Relaxed crystal structures

IrGe (Pnma), relaxed in PBEsol:
{"group": "Pnma", "cell": {"a": 5.556, "b": 3.548, "c": 6.259}, "sites": [["Ir", "4c", 0.0046, 0.25, 0.2061], ["Ge", "4c", 0.1908, 0.25, 0.5775]]}

ThGe (Pnma), relaxed in r2SCAN:
{"group": "Pnma", "cell": {"a": 7.888, "b": 4.377, "c": 5.991}, "sites": [["Th", "4c", 0.1834, 0.25, 0.1375], ["Ge", "4c", 0.0452, 0.25, 0.6594]]}

AlGe (F-43m), relaxed in r2SCAN:
{"group": "F-43m", "cell": {"a": 5.773}, "sites": [["Al", "4a", 0, 0, 0], ["Ge", "4c", 0.25, 0.25, 0.25]]}
